Relaxed structures from a DFT study of Zn on Si's site in SiC (P63mc); 4H polytype, hexagonal (h) Si site

They can include metastable forms, forms that only their symmetry keeps from distorting, and reference structures, such as a clean host or a free molecule. Many lattices were held, and may come from another functional.

A supercell with the defect (36 C, 35 Si and 1 Zn atoms, charge -2), relaxed in r2SCAN:
72
Lattice="9.228 0 0 4.614 7.9917 0 0 0 10.0714" pbc="T T T"
Si 3.071 0.002 0.01
Si 6.158 0.002 0.01
Si 1.549 2.669 0.03
Si 4.614 2.671 0.011
Si 7.679 2.669 0.03
Si 3.083 5.323 0.011
Si 6.146 5.323 0.011
Si 9.228 5.32 0.01
Si 4.614 7.978 0.03
C 1.644 2.724 1.844
C 7.585 2.724 1.844
C 4.614 7.869 1.844
C 3.075 0 1.891
C 6.154 0 1.891
C 4.614 2.654 1.894
C 6.16 5.331 1.894
C 9.229 5.325 1.891
C 12.297 5.331 1.894
Si 3.058 1.797 2.502
Si 6.17 1.797 2.502
Zn 9.228 1.775 2.529
Si 4.614 4.439 2.505
Si 7.681 4.412 2.502
Si 10.777 4.413 2.502
Si 6.125 7.107 2.502
Si 9.228 7.103 2.513
Si 12.332 7.107 2.502
C 3.073 1.778 4.41
C 6.156 1.778 4.411
C 4.614 4.439 4.408
C 7.69 4.434 4.41
C 10.767 4.435 4.411
C 6.149 7.104 4.411
C 9.228 7.103 4.413
C 12.308 7.105 4.411
C 9.228 1.775 4.563
Si 3.069 0.003 5.024
Si 6.159 0.003 5.024
Si 9.228 0.023 5.046
Si 4.614 2.658 5.023
Si 7.711 2.651 5.046
Si 10.745 2.651 5.046
Si 6.156 5.329 5.023
Si 9.228 5.319 5.024
Si 12.3 5.329 5.023
C 3.075 0 6.921
C 6.154 0 6.921
C 1.553 2.671 6.945
C 4.614 2.663 6.914
C 7.676 2.671 6.945
C 3.076 5.327 6.914
C 6.153 5.327 6.914
C 9.228 5.326 6.921
C 4.614 7.974 6.945
Si 1.534 0.89 7.567
Si 4.614 0.889 7.554
Si 7.695 0.889 7.567
Si 9.228 3.546 7.567
Si 3.082 3.554 7.559
Si 6.147 3.554 7.559
Si 4.614 6.208 7.559
Si 7.689 6.214 7.554
Si 10.768 6.214 7.554
C 4.614 0.888 9.448
C 3.087 3.557 9.432
C 6.142 3.557 9.432
C 4.615 6.202 9.432
C 7.69 6.214 9.448
C 10.767 6.214 9.448
C 1.538 0.887 9.454
C 7.691 0.887 9.454
C 9.228 3.551 9.454

A supercell with the defect (128 C, 127 Si and 1 Zn atoms, charge -2), relaxed in r2SCAN:
256
Lattice="12.304 0 0 6.152 10.6556 0 0 0 20.1428" pbc="T T T"
Si 3.067 0.004 0.011
Si 6.151 0.002 0.006
Si 9.235 0.004 0.01
Si 1.547 2.669 0.029
Si 4.611 2.668 0.005
Si 7.692 2.667 0.005
Si 10.755 2.669 0.029
Si 3.078 5.322 0.005
Si 6.151 5.327 0.001
Si 9.225 5.322 0.006
Si 12.303 5.317 0.011
Si 4.618 7.991 0.005
Si 7.684 7.991 0.006
Si 10.762 7.989 0.006
Si 13.843 7.989 0.006
Si 6.151 10.644 0.029
C 1.652 2.73 1.841
C 10.652 2.731 1.842
C 6.153 10.523 1.842
C 3.074 0.002 1.89
C 9.229 0.001 1.891
C 4.632 2.661 1.889
C 7.673 2.66 1.889
C 6.152 5.328 1.886
C 9.222 5.344 1.889
C 12.304 5.325 1.89
C 15.387 5.344 1.889
C 7.701 7.979 1.889
C 10.767 7.992 1.89
C 13.841 7.992 1.89
C 16.906 7.979 1.889
C 12.304 10.654 1.89
Si 3.063 1.798 2.503
Si 6.153 1.781 2.514
Si 9.243 1.798 2.504
Zn 12.303 1.776 2.525
Si 4.613 4.439 2.51
Si 7.694 4.439 2.51
Si 10.757 4.417 2.504
Si 13.854 4.417 2.503
Si 6.153 7.108 2.51
Si 9.224 7.101 2.513
Si 12.304 7.095 2.515
Si 15.385 7.102 2.514
Si 7.665 9.772 2.504
Si 10.759 9.772 2.515
Si 13.85 9.772 2.515
Si 16.944 9.77 2.504
C 3.076 1.781 4.412
C 6.154 1.778 4.414
C 9.232 1.781 4.412
C 4.617 4.442 4.411
C 7.692 4.442 4.411
C 10.766 4.438 4.412
C 13.846 4.439 4.412
C 6.154 7.105 4.411
C 9.229 7.105 4.414
C 12.306 7.104 4.413
C 15.383 7.105 4.414
C 7.688 9.77 4.412
C 10.767 9.77 4.413
C 13.844 9.77 4.413
C 16.923 9.769 4.412
C 12.306 1.778 4.563
Si 3.067 0.007 5.021
Si 6.153 0.001 5.028
Si 9.238 0.006 5.021
Si 12.305 0.026 5.04
Si 4.608 2.662 5.027
Si 7.698 2.662 5.027
Si 10.788 2.652 5.04
Si 13.822 2.652 5.039
Si 6.153 5.329 5.027
Si 9.235 5.324 5.027
Si 12.305 5.317 5.021
Si 15.375 5.324 5.027
Si 7.69 8.001 5.027
Si 10.766 7.992 5.027
Si 13.843 7.992 5.028
Si 16.92 8 5.027
C 3.075 0.001 6.923
C 6.152 0 6.923
C 9.229 0.001 6.923
C 1.553 2.672 6.948
C 4.615 2.666 6.925
C 7.689 2.666 6.926
C 10.751 2.672 6.948
C 3.078 5.328 6.925
C 6.152 5.328 6.924
C 9.226 5.328 6.925
C 12.304 5.326 6.923
C 4.615 7.99 6.926
C 7.689 7.99 6.925
C 10.766 7.992 6.923
C 13.842 7.992 6.923
C 6.152 10.639 6.949
Si 4.611 0.888 7.547
Si 7.692 0.888 7.547
Si 6.151 3.55 7.548
Si 4.612 6.216 7.548
Si 7.69 6.216 7.548
Si 10.766 6.212 7.547
Si 13.841 6.212 7.547
Si 9.225 8.881 7.547
Si 12.303 8.879 7.547
Si 15.381 8.881 7.547
Si 1.533 0.89 7.552
Si 10.769 0.889 7.552
Si 12.303 3.547 7.552
Si 3.077 3.552 7.559
Si 9.226 3.552 7.559
Si 6.151 8.877 7.559
C 4.612 0.887 9.448
C 7.688 0.887 9.448
C 6.15 3.55 9.449
C 4.612 6.214 9.449
C 7.688 6.214 9.448
C 10.764 6.214 9.448
C 13.84 6.214 9.448
C 9.226 8.878 9.448
C 12.302 8.878 9.446
C 15.378 8.878 9.448
C 1.537 0.886 9.454
C 10.763 0.886 9.454
C 3.079 3.553 9.457
C 9.221 3.553 9.457
C 12.302 3.551 9.454
C 6.15 8.872 9.457
Si 3.074 -0.001 10.069
Si 6.151 -0.001 10.067
Si 9.227 -0.001 10.069
Si 1.538 2.664 10.07
Si 4.614 2.664 10.071
Si 7.688 2.664 10.071
Si 10.764 2.664 10.07
Si 3.076 5.327 10.071
Si 6.151 5.327 10.068
Si 9.226 5.327 10.071
Si 12.303 5.326 10.069
Si 4.613 7.99 10.071
Si 7.689 7.99 10.071
Si 10.765 7.991 10.067
Si 13.841 7.991 10.067
Si 6.151 10.653 10.07
C 0 -0.001 11.96
C 3.077 -0.001 11.959
C 6.152 -0.001 11.957
C 9.227 -0.001 11.959
C 1.538 2.664 11.96
C 4.615 2.663 11.96
C 7.689 2.663 11.96
C 10.766 2.664 11.96
C 3.076 5.329 11.96
C 6.152 5.328 11.958
C 9.228 5.329 11.96
C 12.304 5.328 11.959
C 4.613 7.991 11.96
C 7.691 7.991 11.96
C 10.766 7.992 11.958
C 13.841 7.992 11.958
Si 3.076 1.776 12.591
Si 6.153 1.775 12.59
Si 9.229 1.776 12.591
Si 12.305 1.777 12.591
Si 4.615 4.44 12.59
Si 7.691 4.44 12.59
Si 10.767 4.44 12.591
Si 13.842 4.44 12.591
Si 6.153 7.104 12.59
Si 9.23 7.105 12.59
Si 12.305 7.104 12.591
Si 15.38 7.105 12.59
Si 7.691 9.769 12.591
Si 10.767 9.768 12.591
Si 13.843 9.768 12.591
Si 16.919 9.769 12.591
C 3.078 1.777 14.482
C 6.154 1.776 14.48
C 9.23 1.777 14.482
C 12.306 1.778 14.482
C 4.616 4.442 14.481
C 7.692 4.442 14.481
C 10.769 4.441 14.482
C 13.844 4.442 14.482
C 6.154 7.106 14.481
C 9.232 7.106 14.48
C 12.306 7.106 14.483
C 15.381 7.106 14.48
C 7.692 9.77 14.482
C 10.768 9.769 14.483
C 13.844 9.769 14.483
C 16.92 9.77 14.482
Si 0.001 0.002 15.113
Si 3.077 0.001 15.112
Si 6.153 0.001 15.112
Si 9.23 0.001 15.112
Si 1.538 2.664 15.113
Si 4.616 2.664 15.108
Si 7.69 2.663 15.108
Si 10.768 2.664 15.113
Si 3.076 5.33 15.108
Si 6.153 5.329 15.109
Si 9.23 5.33 15.108
Si 12.305 5.328 15.112
Si 4.614 7.993 15.108
Si 7.693 7.993 15.108
Si 10.767 7.993 15.112
Si 13.843 7.993 15.112
C 0 0 16.992
C 3.076 0.001 16.994
C 6.152 0 16.995
C 9.229 0 16.994
C 1.539 2.665 16.992
C 4.617 2.663 16.987
C 7.688 2.663 16.987
C 10.766 2.664 16.992
C 6.152 5.328 16.99
C 9.229 5.331 16.987
C 12.304 5.327 16.994
C 15.38 5.331 16.987
C 7.693 7.991 16.987
C 10.766 7.992 16.995
C 13.842 7.992 16.995
C 16.916 7.991 16.987
Si 1.535 0.889 17.64
Si 4.612 0.888 17.632
Si 7.691 0.888 17.632
Si 10.767 0.889 17.64
Si 12.303 3.549 17.64
Si 3.079 3.554 17.626
Si 6.152 3.551 17.628
Si 9.224 3.554 17.626
Si 4.613 6.216 17.628
Si 7.69 6.216 17.629
Si 10.765 6.213 17.632
Si 13.841 6.213 17.632
Si 6.151 8.875 17.626
Si 9.226 8.88 17.632
Si 12.303 8.879 17.632
Si 15.381 8.88 17.632
C 1.535 0.887 19.52
C 4.612 0.887 19.519
C 7.688 0.887 19.519
C 10.765 0.887 19.52
C 12.302 3.549 19.52
C 3.085 3.556 19.495
C 6.15 3.55 19.514
C 9.216 3.556 19.495
C 4.612 6.214 19.514
C 7.688 6.214 19.514
C 10.764 6.213 19.519
C 13.84 6.213 19.519
C 6.15 8.866 19.495
C 9.226 8.878 19.519
C 12.302 8.878 19.52
C 15.378 8.878 19.519

A supercell with the defect (36 C, 35 Si and 1 Zn atoms, charge -2), relaxed in HSE06 with r2SCAN's correction to the forces for the k-mesh:
72
Lattice="9.2062 0 0 4.6031 7.9728 0 0 0 10.0483" pbc="T T T"
Si 3.06 0.001 0.009
Si 6.14 0.001 0.009
Si 1.543 2.662 0.026
Si 4.6 2.663 0.01
Si 7.657 2.662 0.026
Si 3.072 5.309 0.01
Si 6.128 5.309 0.01
Si 9.203 5.306 0.009
Si 4.6 7.957 0.026
C 1.644 2.72 1.837
C 7.563 2.72 1.837
C 4.603 7.846 1.837
C 3.068 0 1.887
C 6.138 0 1.887
C 4.603 2.648 1.89
C 6.145 5.319 1.89
C 9.206 5.313 1.887
C 12.267 5.319 1.89
Si 3.055 1.795 2.496
Si 6.157 1.795 2.496
Zn 9.209 1.774 2.523
Si 4.606 4.431 2.499
Si 7.664 4.406 2.496
Si 10.754 4.406 2.496
Si 6.113 7.092 2.496
Si 9.209 7.089 2.507
Si 12.304 7.093 2.496
C 3.071 1.78 4.4
C 6.147 1.78 4.4
C 4.609 4.435 4.397
C 7.678 4.431 4.4
C 10.748 4.431 4.4
C 6.14 7.094 4.4
C 9.212 7.093 4.402
C 12.285 7.094 4.4
C 9.212 1.778 4.559
Si 3.065 0.007 5.012
Si 6.147 0.007 5.012
Si 9.209 0.026 5.034
Si 7.695 2.65 5.034
Si 10.724 2.65 5.034
Si 4.606 2.656 5.011
Si 6.144 5.321 5.011
Si 9.209 5.31 5.012
Si 12.274 5.321 5.011
C 3.069 0.001 6.905
C 6.139 0.001 6.905
C 1.55 2.666 6.929
C 4.604 2.657 6.897
C 7.658 2.666 6.929
C 3.069 5.315 6.897
C 6.138 5.315 6.897
C 9.207 5.314 6.905
C 4.604 7.955 6.929
Si 1.528 0.886 7.548
Si 4.601 0.886 7.536
Si 7.674 0.886 7.548
Si 3.073 3.545 7.541
Si 6.129 3.545 7.541
Si 9.204 3.536 7.548
Si 4.601 6.191 7.541
Si 7.668 6.198 7.536
Si 10.741 6.198 7.536
C 1.528 0.881 9.43
C 4.597 0.882 9.425
C 7.666 0.881 9.43
C 3.074 3.545 9.409
C 6.12 3.545 9.409
C 9.2 3.538 9.43
C 4.597 6.183 9.409
C 7.665 6.195 9.425
C 10.735 6.195 9.425

A supercell with the defect (36 C, 35 Si and 1 Zn atoms, charge -2), relaxed in PBEsol with r2SCAN's correction to the forces for the k-mesh:
72
Lattice="9.2371 0 0 4.6185 7.9995 0 0 0 10.0796" pbc="T T T"
Si 3.07 0.001 0.009
Si 6.16 0.001 0.009
Si 1.546 2.67 0.027
Si 4.615 2.672 0.011
Si 7.684 2.67 0.027
Si 3.082 5.327 0.011
Si 6.148 5.327 0.011
Si 9.233 5.324 0.009
Si 4.615 7.986 0.027
C 1.639 2.723 1.848
C 7.599 2.723 1.847
C 4.619 7.884 1.847
C 3.078 0 1.893
C 6.159 0 1.893
C 4.619 2.656 1.897
C 6.166 5.337 1.897
C 9.237 5.331 1.893
C 12.308 5.337 1.897
Si 3.063 1.799 2.505
Si 6.179 1.8 2.505
Zn 9.24 1.78 2.53
Si 4.621 4.446 2.506
Si 7.692 4.42 2.505
Si 10.788 4.42 2.505
Si 6.134 7.118 2.505
Si 9.24 7.112 2.515
Si 12.346 7.118 2.505
C 3.082 1.787 4.413
C 6.168 1.787 4.413
C 7.704 4.446 4.413
C 10.784 4.447 4.413
C 4.625 4.451 4.411
C 6.161 7.119 4.413
C 9.244 7.117 4.416
C 12.327 7.119 4.413
C 9.244 1.784 4.559
Si 3.075 0.008 5.028
Si 6.168 0.008 5.028
Si 9.24 0.026 5.048
Si 4.622 2.666 5.026
Si 7.72 2.659 5.048
Si 10.76 2.659 5.048
Si 6.165 5.339 5.026
Si 9.24 5.329 5.028
Si 12.315 5.339 5.026
C 3.079 0 6.926
C 6.16 0.001 6.926
C 1.555 2.675 6.949
C 4.619 2.666 6.918
C 7.684 2.675 6.949
C 3.08 5.333 6.918
C 6.159 5.333 6.918
C 9.238 5.332 6.926
C 4.619 7.983 6.949
Si 1.533 0.889 7.571
Si 4.617 0.889 7.559
Si 7.7 0.889 7.571
Si 9.235 3.548 7.571
Si 3.084 3.557 7.564
Si 6.15 3.557 7.564
Si 4.617 6.212 7.564
Si 7.694 6.218 7.56
Si 10.777 6.218 7.559
C 3.083 3.556 9.44
C 6.141 3.555 9.44
C 4.612 6.204 9.44
C 1.533 0.884 9.459
C 4.612 0.885 9.455
C 7.692 0.884 9.459
C 9.23 3.549 9.459
C 7.69 6.216 9.455
C 10.771 6.216 9.455
